Relaxed point defects in ZnCd4S5 (I-4)

Each is one defect in a periodic cell, named by the atoms that it adds and removes. Nearby atoms may have rearranged, and its site needn't be the most stable one. Unless it was free, the lattice is the bulk crystal's, which may come from another functional.

One Cd vacancy (Cd23S30Zn6), relaxed in r2SCAN+rVV10:
59
Lattice="4.5409 4.5409 8.6386 -4.5409 -4.5409 8.6386 9.0818 -9.0818 17.2772" pbc="T T T"
S 0.945 -1.614 4.193
S 1.652 0.788 7.106
S 3.594 -2.933 7.298
Cd 2.321 -1.158 8.553
S -1.503 -2.988 10.042
S 4.276 -0.155 9.989
S 0.346 -2.005 10.395
Cd -1.628 -5.257 11.443
Cd 5.395 -1.89 11.48
Cd 3.668 1.815 11.465
Cd 1.874 -3.753 11.635
S 1.741 0.812 12.8
S 5.33 -6.226 13.073
S 3.666 -2.791 13.101
S 0.077 -4.609 13.166
Cd 6.277 0.923 14.27
Zn 4.509 -4.512 14.439
Cd 0.935 -6.537 14.544
Cd -0.903 -2.745 14.521
Cd 2.777 -0.813 14.468
S 6.267 -3.674 15.722
S 2.809 -5.387 15.807
S 4.513 0.23 15.865
S 8.301 -7.256 15.954
S 0.902 -1.714 16.009
Cd 5.374 -1.726 17.11
Cd 3.588 -7.258 17.326
Cd 7.225 -5.376 17.332
Zn 9.043 -0.09 17.269
Cd 1.738 -3.71 17.392
S 1.672 -8.297 18.613
S 7.305 -0.891 18.611
S 9.167 -4.543 18.702
S 5.363 -6.223 18.808
S 3.665 -2.758 18.758
Cd 10.304 -6.294 20.129
Zn 4.508 -4.471 20.119
Cd 8.157 -2.722 20.14
Cd 2.679 -10.032 20.168
Cd 6.403 -8.087 20.163
S 2.776 -5.378 21.398
S 8.399 -7.314 21.517
S 6.251 -3.723 21.494
S 4.562 -9.093 21.574
Zn 9.034 -9.09 22.91
Cd 5.633 -10.911 23.022
Cd 3.603 -7.2 22.973
Cd 7.272 -5.531 22.964
Cd 10.863 -3.471 23.161
S 7.527 -10.02 24.332
S 5.403 -6.296 24.522
S 9.048 -4.578 24.519
Zn 13.179 -4.708 25.57
Cd 6.459 -8.288 25.742
Cd 9.911 -6.483 25.958
S 11.837 -5.386 27.25
S 8.165 -7.447 27.492
Zn 8.979 -9.079 28.943
S 7.383 -9.842 30.421
